Relaxed surfaces of V7Si (I4/mmm)

Miller indices refer to the conventional cell with roughly a = 4.2 Å, c = 11.9 Å. A slab's termination, or an adsorbate's site, needn't be the most stable one. Unless it was free, the lattice is the bulk crystal's, which may come from another functional.

A (217) slab (9 Si and 63 V atoms), relaxed in r2SCAN with the first 27 atoms held:
72
Lattice="8.9056 0 0 -0.9967 9.3682 0 0 0 25.7076" pbc="T T F"
V 5.851 6.307 10.752
V 3.352 6.989 10.882
V 0.888 7.674 11.053
V 7.354 8.362 11.25
Si 4.855 9.043 11.38
V 3.352 0.357 11.511
V 0.912 1.044 11.708
V 7.354 1.73 11.878
V 4.855 2.411 12.009
V 2.356 3.093 12.14
V -0.108 3.778 12.31
V 6.357 4.466 12.507
Si 3.858 5.148 12.638
V 1.359 5.829 12.769
V 7.824 6.517 12.966
V 5.36 7.202 13.136
V 2.861 7.884 13.267
V 0.362 8.565 13.397
V 6.804 9.251 13.568
V 5.36 0.57 13.765
Si 2.861 1.252 13.895
V 0.362 1.933 14.026
V 6.828 2.621 14.223
V 4.364 3.307 14.393
V 1.865 3.988 14.524
V 8.271 4.67 14.655
V 5.807 5.355 14.825
V 5.861 0.45 7.575
V 3.498 1.44 7.642
Si 0.976 2.082 7.813
V 7.396 2.585 7.829
V 5.007 3.349 8.051
V 2.494 4.118 8.204
V -0.225 4.61 8.359
V 6.247 5.458 8.46
V 3.876 6.128 8.526
V 1.419 6.708 8.811
Si 7.844 7.427 8.934
V 5.372 8.072 9.066
V 2.923 8.829 9.177
V 1.539 0.072 9.28
V 7.942 0.785 9.353
V 5.425 1.489 9.629
V 2.901 2.202 9.763
V 0.386 2.921 10.047
Si 6.825 3.593 10.133
V 4.364 4.26 10.249
V 1.919 4.938 10.459
V -0.567 5.593 10.633
V 3.357 6.024 15.031
Si 0.879 6.681 15.151
V 7.295 7.336 15.266
V 4.826 8.066 15.523
V 2.374 8.732 15.639
V 0.892 0.082 15.772
V 7.262 0.805 15.929
V 4.826 1.442 16.043
V 2.357 2.153 16.319
Si -0.159 2.873 16.353
V 6.266 3.605 16.532
V 3.828 4.183 16.723
V 1.472 4.789 16.836
V 7.934 5.632 16.96
V 5.231 6.199 17.141
V 2.755 6.85 17.312
V 0.392 7.74 17.434
Si 6.765 8.264 17.57
V 4.193 8.907 17.731
V 0.484 0.914 17.834
V 2.941 0.285 17.91
V 6.682 1.682 18.137
V 4.822 2.237 18.326
